Relaxed crystal structures

Hf15NbC8N8 (P1), relaxed in r2SCAN:
{"group": "P1", "cell": {"a": 7.244, "b": 7.244, "c": 8.559, "alpha": 114.99, "beta": 75.29, "gamma": 107.55}, "sites": [["Nb", "1a", 0.2719, 0.042, 0.099], ["Hf", "1a", 0.8476, 0.0917, 0.2793], ["Hf", "1a", 0.7793, 0.534, 0.5952], ["Hf", "1a", 0.3443, 0.5945, 0.7821], ["Hf", "1a", 0.405, 0.1579, 0.4664], ["Hf", "1a", 0.9721, 0.2156, 0.6525], ["Hf", "1a", 0.9069, 0.6603, 0.9716], ["Hf", "1a", 0.4677, 0.7144, 0.154], ["Hf", "1a", 0.527, 0.2813, 0.8455], ["Hf", "1a", 0.0955, 0.3392, 0.0313], ["Hf", "1a", 0.0311, 0.7838, 0.3422], ["Hf", "1a", 0.5964, 0.8412, 0.5291], ["Hf", "1a", 0.6513, 0.405, 0.2181], ["Hf", "1a", 0.2211, 0.4648, 0.4034], ["Hf", "1a", 0.1551, 0.9086, 0.7208], ["Hf", "1a", 0.721, 0.9675, 0.9077], ["C", "1a", -0.0014, 0, -0.0006], ["C", "1a", 0.4996, 0.4999, 0.5], ["C", "1a", 0.1242, 0.1252, 0.3749], ["C", "1a", 0.6243, 0.6246, 0.8743], ["C", "1a", 0.2504, 0.2501, 0.75], ["C", "1a", 0.7501, 0.7502, 0.25], ["C", "1a", 0.375, 0.3764, 0.125], ["C", "1a", 0.8747, 0.8745, 0.6246], ["N", "1a", 0.5636, 0.0624, 0.1889], ["N", "1a", 0.063, 0.5642, 0.6885], ["N", "1a", 0.6863, 0.1878, 0.563], ["N", "1a", 0.1861, 0.6851, 0.0616], ["N", "1a", 0.8109, 0.3123, 0.936], ["N", "1a", 0.3117, 0.8138, 0.438], ["N", "1a", 0.9367, 0.4379, 0.3125], ["N", "1a", 0.4392, 0.9371, 0.8104]]}

Hf15PtC8N8 (P1), relaxed in r2SCAN:
{"group": "P1", "cell": {"a": 7.287, "b": 7.287, "c": 8.597, "alpha": 114.8, "beta": 75.43, "gamma": 107.74}, "sites": [["Pt", "1a", 0.2228, 0.1049, 0.1388], ["Hf", "1a", 0.8452, 0.0896, 0.28], ["Hf", "1a", 0.78, 0.5345, 0.5952], ["Hf", "1a", 0.3457, 0.5963, 0.7831], ["Hf", "1a", 0.4051, 0.1579, 0.4649], ["Hf", "1a", 0.9701, 0.2166, 0.6561], ["Hf", "1a", 0.9106, 0.6633, 0.9716], ["Hf", "1a", 0.468, 0.7198, 0.1516], ["Hf", "1a", 0.5247, 0.2801, 0.848], ["Hf", "1a", 0.0948, 0.3404, 0.0308], ["Hf", "1a", 0.0339, 0.7868, 0.3407], ["Hf", "1a", 0.5999, 0.8413, 0.5271], ["Hf", "1a", 0.6493, 0.4045, 0.2185], ["Hf", "1a", 0.2233, 0.4745, 0.4104], ["Hf", "1a", 0.1551, 0.9112, 0.7263], ["Hf", "1a", 0.7143, 0.9665, 0.9077], ["C", "1a", -0.0154, -0.0083, -0.0094], ["C", "1a", 0.4998, 0.4989, 0.4984], ["C", "1a", 0.1187, 0.1301, 0.3965], ["C", "1a", 0.6247, 0.6233, 0.8735], ["C", "1a", 0.2516, 0.2494, 0.7521], ["C", "1a", 0.7544, 0.75, 0.2481], ["C", "1a", 0.3856, 0.3958, 0.1249], ["C", "1a", 0.877, 0.873, 0.6234], ["N", "1a", 0.5825, 0.0608, 0.1934], ["N", "1a", 0.0652, 0.5669, 0.6895], ["N", "1a", 0.6865, 0.1882, 0.5634], ["N", "1a", 0.183, 0.6612, 0.056], ["N", "1a", 0.8095, 0.3106, 0.9369], ["N", "1a", 0.312, 0.8139, 0.4366], ["N", "1a", 0.9376, 0.4406, 0.3141], ["N", "1a", 0.4521, 0.9273, 0.7912]]}

Hf15RhC8N8 (P1), relaxed in r2SCAN:
{"group": "P1", "cell": {"a": 7.273, "b": 7.274, "c": 8.578, "alpha": 114.8, "beta": 75.42, "gamma": 107.77}, "sites": [["Rh", "1a", 0.2298, 0.1011, 0.1353], ["Hf", "1a", 0.8488, 0.0913, 0.2786], ["Hf", "1a", 0.7794, 0.5347, 0.5955], ["Hf", "1a", 0.3448, 0.5966, 0.7834], ["Hf", "1a", 0.4049, 0.1575, 0.4645], ["Hf", "1a", 0.9707, 0.2167, 0.655], ["Hf", "1a", 0.9107, 0.6629, 0.9716], ["Hf", "1a", 0.4676, 0.7196, 0.1524], ["Hf", "1a", 0.5242, 0.2806, 0.8479], ["Hf", "1a", 0.095, 0.3392, 0.0322], ["Hf", "1a", 0.0328, 0.7867, 0.341], ["Hf", "1a", 0.5988, 0.8424, 0.5274], ["Hf", "1a", 0.6482, 0.4035, 0.2178], ["Hf", "1a", 0.2221, 0.4707, 0.4073], ["Hf", "1a", 0.1551, 0.911, 0.7259], ["Hf", "1a", 0.7151, 0.9665, 0.9075], ["C", "1a", -0.0122, -0.0059, -0.0065], ["C", "1a", 0.4998, 0.4992, 0.4985], ["C", "1a", 0.1195, 0.1299, 0.391], ["C", "1a", 0.6244, 0.6234, 0.8736], ["C", "1a", 0.251, 0.249, 0.7514], ["C", "1a", 0.7538, 0.7496, 0.248], ["C", "1a", 0.3812, 0.3923, 0.1254], ["C", "1a", 0.8764, 0.873, 0.6232], ["N", "1a", 0.5802, 0.061, 0.1928], ["N", "1a", 0.0641, 0.5667, 0.6899], ["N", "1a", 0.6864, 0.188, 0.5632], ["N", "1a", 0.1825, 0.6636, 0.056], ["N", "1a", 0.8083, 0.3102, 0.9371], ["N", "1a", 0.3124, 0.8148, 0.436], ["N", "1a", 0.9369, 0.4401, 0.3139], ["N", "1a", 0.4502, 0.9265, 0.7924]]}

Hf15HgC8N8 (P1), relaxed in r2SCAN:
{"group": "P1", "cell": {"a": 7.285, "b": 7.287, "c": 8.623, "alpha": 114.97, "beta": 75.34, "gamma": 107.46}, "sites": [["Hg", "1a", 0.2578, 0.0606, 0.1097], ["Hf", "1a", 0.8478, 0.0908, 0.2806], ["Hf", "1a", 0.7792, 0.5332, 0.5945], ["Hf", "1a", 0.3446, 0.5934, 0.7815], ["Hf", "1a", 0.4041, 0.1594, 0.4713], ["Hf", "1a", 0.9672, 0.2176, 0.6608], ["Hf", "1a", 0.9056, 0.6605, 0.9695], ["Hf", "1a", 0.4706, 0.7248, 0.1532], ["Hf", "1a", 0.5275, 0.2838, 0.8464], ["Hf", "1a", 0.0958, 0.3398, 0.0303], ["Hf", "1a", 0.0326, 0.7844, 0.344], ["Hf", "1a", 0.598, 0.8402, 0.5258], ["Hf", "1a", 0.6543, 0.4076, 0.2184], ["Hf", "1a", 0.2227, 0.4704, 0.4078], ["Hf", "1a", 0.1536, 0.9084, 0.7221], ["Hf", "1a", 0.7117, 0.9658, 0.9043], ["C", "1a", -0.0165, -0.0064, -0.008], ["C", "1a", 0.4998, 0.4988, 0.4989], ["C", "1a", 0.119, 0.1302, 0.3934], ["C", "1a", 0.624, 0.625, 0.8745], ["C", "1a", 0.2504, 0.2498, 0.7515], ["C", "1a", 0.7533, 0.7505, 0.2485], ["C", "1a", 0.3839, 0.3958, 0.1266], ["C", "1a", 0.8754, 0.8742, 0.6244], ["N", "1a", 0.5804, 0.0644, 0.1938], ["N", "1a", 0.0634, 0.5645, 0.6881], ["N", "1a", 0.6878, 0.1885, 0.5628], ["N", "1a", 0.1817, 0.666, 0.0598], ["N", "1a", 0.8101, 0.3118, 0.9381], ["N", "1a", 0.3119, 0.8136, 0.437], ["N", "1a", 0.9394, 0.4367, 0.3125], ["N", "1a", 0.4474, 0.9302, 0.7942]]}

Hf15PtC8N8 (P1), relaxed in PBEsol:
{"group": "P1", "cell": {"a": 7.239, "b": 7.24, "c": 8.542, "alpha": 114.83, "beta": 75.45, "gamma": 107.74}, "sites": [["Pt", "1a", 0.2247, 0.1018, 0.1357], ["Hf", "1a", 0.8444, 0.0903, 0.2803], ["Hf", "1a", 0.7804, 0.5342, 0.5948], ["Hf", "1a", 0.3457, 0.5965, 0.7826], ["Hf", "1a", 0.4056, 0.1575, 0.4649], ["Hf", "1a", 0.9699, 0.2176, 0.6561], ["Hf", "1a", 0.9105, 0.662, 0.9707], ["Hf", "1a", 0.4679, 0.72, 0.1517], ["Hf", "1a", 0.5254, 0.2798, 0.8472], ["Hf", "1a", 0.0937, 0.3409, 0.0301], ["Hf", "1a", 0.0339, 0.7862, 0.3403], ["Hf", "1a", 0.5997, 0.8415, 0.5264], ["Hf", "1a", 0.6499, 0.4041, 0.2179], ["Hf", "1a", 0.2225, 0.475, 0.4102], ["Hf", "1a", 0.1558, 0.9107, 0.7251], ["Hf", "1a", 0.7146, 0.9668, 0.9071], ["C", "1a", -0.014, -0.0071, -0.0083], ["C", "1a", 0.4999, 0.499, 0.4982], ["C", "1a", 0.1194, 0.1303, 0.3937], ["C", "1a", 0.6249, 0.6229, 0.8731], ["C", "1a", 0.2517, 0.2495, 0.7513], ["C", "1a", 0.7538, 0.7498, 0.2478], ["C", "1a", 0.3834, 0.3938, 0.125], ["C", "1a", 0.8772, 0.8731, 0.6229], ["N", "1a", 0.5804, 0.0598, 0.1918], ["N", "1a", 0.0651, 0.567, 0.689], ["N", "1a", 0.6865, 0.188, 0.5627], ["N", "1a", 0.1839, 0.6634, 0.0557], ["N", "1a", 0.8101, 0.311, 0.9363], ["N", "1a", 0.3119, 0.8142, 0.4369], ["N", "1a", 0.9376, 0.4398, 0.3133], ["N", "1a", 0.4515, 0.9274, 0.7922]]}

Hf15ZrC8N8 (P1), relaxed in r2SCAN:
{"group": "P1", "cell": {"a": 7.258, "b": 7.26, "c": 8.585, "alpha": 114.99, "beta": 75.33, "gamma": 107.5}, "sites": [["Zr", "1a", 0.2799, 0.0329, 0.0946], ["Hf", "1a", 0.846, 0.0913, 0.2797], ["Hf", "1a", 0.7793, 0.5336, 0.5951], ["Hf", "1a", 0.3454, 0.5915, 0.7801], ["Hf", "1a", 0.4047, 0.1588, 0.4699], ["Hf", "1a", 0.9706, 0.2165, 0.6551], ["Hf", "1a", 0.9045, 0.6585, 0.9701], ["Hf", "1a", 0.4706, 0.7165, 0.1548], ["Hf", "1a", 0.5289, 0.2835, 0.8451], ["Hf", "1a", 0.0959, 0.3415, 0.0303], ["Hf", "1a", 0.0297, 0.7837, 0.3448], ["Hf", "1a", 0.5957, 0.8414, 0.5299], ["Hf", "1a", 0.6541, 0.4084, 0.2197], ["Hf", "1a", 0.2209, 0.4661, 0.4048], ["Hf", "1a", 0.1542, 0.9085, 0.7202], ["Hf", "1a", 0.7204, 0.9665, 0.9051], ["C", "1a", -0.0021, -0.0005, -0.0009], ["C", "1a", 0.5001, 0.4999, 0.5], ["C", "1a", 0.124, 0.1259, 0.3773], ["C", "1a", 0.625, 0.6249, 0.8747], ["C", "1a", 0.2501, 0.2499, 0.7499], ["C", "1a", 0.7504, 0.75, 0.25], ["C", "1a", 0.3757, 0.3775, 0.1253], ["C", "1a", 0.875, 0.8747, 0.6248], ["N", "1a", 0.5657, 0.0635, 0.1891], ["N", "1a", 0.0625, 0.5627, 0.6875], ["N", "1a", 0.6876, 0.1878, 0.5627], ["N", "1a", 0.1859, 0.6835, 0.0621], ["N", "1a", 0.8121, 0.3124, 0.9374], ["N", "1a", 0.3124, 0.8128, 0.4376], ["N", "1a", 0.9375, 0.4376, 0.3129], ["N", "1a", 0.4391, 0.9365, 0.8088]]}

Hf15TaC8N8 (P1), relaxed in r2SCAN:
{"group": "P1", "cell": {"a": 7.24, "b": 7.239, "c": 8.554, "alpha": 114.98, "beta": 75.32, "gamma": 107.55}, "sites": [["Ta", "1a", 0.2717, 0.0425, 0.0995], ["Hf", "1a", 0.8461, 0.0917, 0.28], ["Hf", "1a", 0.7795, 0.5341, 0.5952], ["Hf", "1a", 0.3454, 0.5936, 0.7813], ["Hf", "1a", 0.4049, 0.1579, 0.4674], ["Hf", "1a", 0.9725, 0.2155, 0.6519], ["Hf", "1a", 0.906, 0.6592, 0.9712], ["Hf", "1a", 0.4684, 0.7136, 0.1544], ["Hf", "1a", 0.5283, 0.2819, 0.8451], ["Hf", "1a", 0.0952, 0.3405, 0.0303], ["Hf", "1a", 0.03, 0.7834, 0.3433], ["Hf", "1a", 0.5964, 0.8413, 0.5295], ["Hf", "1a", 0.6526, 0.4066, 0.2194], ["Hf", "1a", 0.2208, 0.466, 0.4043], ["Hf", "1a", 0.1553, 0.9086, 0.72], ["Hf", "1a", 0.7222, 0.9673, 0.9071], ["C", "1a", 0.0024, 0.0009, 0.0008], ["C", "1a", 0.4997, 0.5, 0.5002], ["C", "1a", 0.1258, 0.1241, 0.3718], ["C", "1a", 0.6248, 0.6248, 0.8748], ["C", "1a", 0.2505, 0.2503, 0.7501], ["C", "1a", 0.7497, 0.7501, 0.25], ["C", "1a", 0.3739, 0.3719, 0.1246], ["C", "1a", 0.875, 0.875, 0.625], ["N", "1a", 0.5595, 0.0615, 0.1868], ["N", "1a", 0.0631, 0.564, 0.6885], ["N", "1a", 0.6864, 0.1874, 0.5628], ["N", "1a", 0.1883, 0.6904, 0.0621], ["N", "1a", 0.8118, 0.3124, 0.9364], ["N", "1a", 0.3121, 0.8135, 0.4379], ["N", "1a", 0.9369, 0.4377, 0.3122], ["N", "1a", 0.4371, 0.9384, 0.8151]]}

Hf15AuC8N8 (P1), relaxed in r2SCAN:
{"group": "P1", "cell": {"a": 7.288, "b": 7.286, "c": 8.614, "alpha": 114.92, "beta": 75.39, "gamma": 107.55}, "sites": [["Au", "1a", 0.2336, 0.0891, 0.1266], ["Hf", "1a", 0.8461, 0.0894, 0.28], ["Hf", "1a", 0.7798, 0.5335, 0.5944], ["Hf", "1a", 0.3449, 0.5955, 0.7825], ["Hf", "1a", 0.4053, 0.1587, 0.468], ["Hf", "1a", 0.968, 0.2171, 0.6589], ["Hf", "1a", 0.9081, 0.662, 0.9703], ["Hf", "1a", 0.4689, 0.7234, 0.1519], ["Hf", "1a", 0.5254, 0.2815, 0.8478], ["Hf", "1a", 0.0955, 0.3407, 0.0305], ["Hf", "1a", 0.0345, 0.7864, 0.3421], ["Hf", "1a", 0.5993, 0.8403, 0.526], ["Hf", "1a", 0.6521, 0.4059, 0.2178], ["Hf", "1a", 0.2242, 0.4723, 0.409], ["Hf", "1a", 0.1539, 0.9095, 0.7248], ["Hf", "1a", 0.7112, 0.9665, 0.9063], ["C", "1a", -0.0184, -0.0094, -0.011], ["C", "1a", 0.4999, 0.4982, 0.4981], ["C", "1a", 0.1191, 0.1299, 0.3972], ["C", "1a", 0.6241, 0.6241, 0.8738], ["C", "1a", 0.2513, 0.2499, 0.7521], ["C", "1a", 0.7548, 0.7505, 0.248], ["C", "1a", 0.3873, 0.3985, 0.1257], ["C", "1a", 0.8763, 0.8732, 0.6236], ["N", "1a", 0.5823, 0.0627, 0.1943], ["N", "1a", 0.0647, 0.566, 0.6886], ["N", "1a", 0.6875, 0.1885, 0.563], ["N", "1a", 0.1821, 0.6626, 0.0577], ["N", "1a", 0.8101, 0.3112, 0.9372], ["N", "1a", 0.3117, 0.8134, 0.4367], ["N", "1a", 0.94, 0.4371, 0.3125], ["N", "1a", 0.4504, 0.9284, 0.7917]]}

Hf15PdC8N8 (P1), relaxed in r2SCAN:
{"group": "P1", "cell": {"a": 7.276, "b": 7.275, "c": 8.596, "alpha": 114.84, "beta": 75.41, "gamma": 107.61}, "sites": [["Pd", "1a", 0.2315, 0.0934, 0.1302], ["Hf", "1a", 0.8486, 0.0897, 0.2782], ["Hf", "1a", 0.7794, 0.5335, 0.595], ["Hf", "1a", 0.344, 0.596, 0.7829], ["Hf", "1a", 0.4047, 0.1576, 0.4655], ["Hf", "1a", 0.9684, 0.2171, 0.6574], ["Hf", "1a", 0.9098, 0.6631, 0.9715], ["Hf", "1a", 0.4673, 0.7219, 0.1519], ["Hf", "1a", 0.5236, 0.2809, 0.8491], ["Hf", "1a", 0.0957, 0.3388, 0.0322], ["Hf", "1a", 0.0341, 0.7874, 0.3413], ["Hf", "1a", 0.5988, 0.8412, 0.5266], ["Hf", "1a", 0.6493, 0.4046, 0.2177], ["Hf", "1a", 0.2229, 0.4699, 0.4072], ["Hf", "1a", 0.1533, 0.9101, 0.7265], ["Hf", "1a", 0.712, 0.967, 0.9078], ["C", "1a", -0.017, -0.008, -0.0091], ["C", "1a", 0.4992, 0.4983, 0.4982], ["C", "1a", 0.1186, 0.1303, 0.3953], ["C", "1a", 0.6232, 0.6236, 0.8737], ["C", "1a", 0.2507, 0.2492, 0.7523], ["C", "1a", 0.7545, 0.7503, 0.2482], ["C", "1a", 0.3845, 0.3962, 0.1259], ["C", "1a", 0.8759, 0.8728, 0.6234], ["N", "1a", 0.5815, 0.0621, 0.1941], ["N", "1a", 0.0641, 0.5661, 0.6895], ["N", "1a", 0.6863, 0.1885, 0.5635], ["N", "1a", 0.1814, 0.6623, 0.0574], ["N", "1a", 0.8082, 0.3103, 0.9371], ["N", "1a", 0.3117, 0.8141, 0.4361], ["N", "1a", 0.9389, 0.4381, 0.3132], ["N", "1a", 0.45, 0.9273, 0.7915]]}

Hf15TaC8N8 (P1), relaxed in LDA:
{"group": "P1", "cell": {"a": 7.141, "b": 7.138, "c": 8.444, "alpha": 114.99, "beta": 75.33, "gamma": 107.49}, "sites": [["Ta", "1a", 0.2741, 0.0398, 0.0982], ["Hf", "1a", 0.845, 0.0923, 0.2803], ["Hf", "1a", 0.7803, 0.5332, 0.5947], ["Hf", "1a", 0.3454, 0.5941, 0.7812], ["Hf", "1a", 0.4056, 0.1572, 0.4676], ["Hf", "1a", 0.972, 0.2164, 0.6525], ["Hf", "1a", 0.9065, 0.6581, 0.9702], ["Hf", "1a", 0.4685, 0.7149, 0.1548], ["Hf", "1a", 0.5297, 0.2816, 0.8445], ["Hf", "1a", 0.095, 0.3423, 0.0303], ["Hf", "1a", 0.0305, 0.7826, 0.3433], ["Hf", "1a", 0.5957, 0.8422, 0.5304], ["Hf", "1a", 0.654, 0.4064, 0.2194], ["Hf", "1a", 0.2202, 0.4672, 0.405], ["Hf", "1a", 0.1561, 0.9079, 0.7195], ["Hf", "1a", 0.7218, 0.9679, 0.9069], ["C", "1a", 0.0034, 0.0013, 0.0011], ["C", "1a", 0.5, 0.4999, 0.5], ["C", "1a", 0.1263, 0.1241, 0.3711], ["C", "1a", 0.6251, 0.625, 0.8749], ["C", "1a", 0.2507, 0.2503, 0.75], ["C", "1a", 0.7499, 0.7501, 0.25], ["C", "1a", 0.3738, 0.371, 0.1245], ["C", "1a", 0.8755, 0.8751, 0.625], ["N", "1a", 0.5593, 0.0615, 0.1864], ["N", "1a", 0.0633, 0.5638, 0.6882], ["N", "1a", 0.6869, 0.1874, 0.5626], ["N", "1a", 0.1888, 0.6911, 0.0623], ["N", "1a", 0.8123, 0.3124, 0.9365], ["N", "1a", 0.3124, 0.8132, 0.4377], ["N", "1a", 0.9373, 0.4375, 0.312], ["N", "1a", 0.437, 0.9388, 0.8158]]}
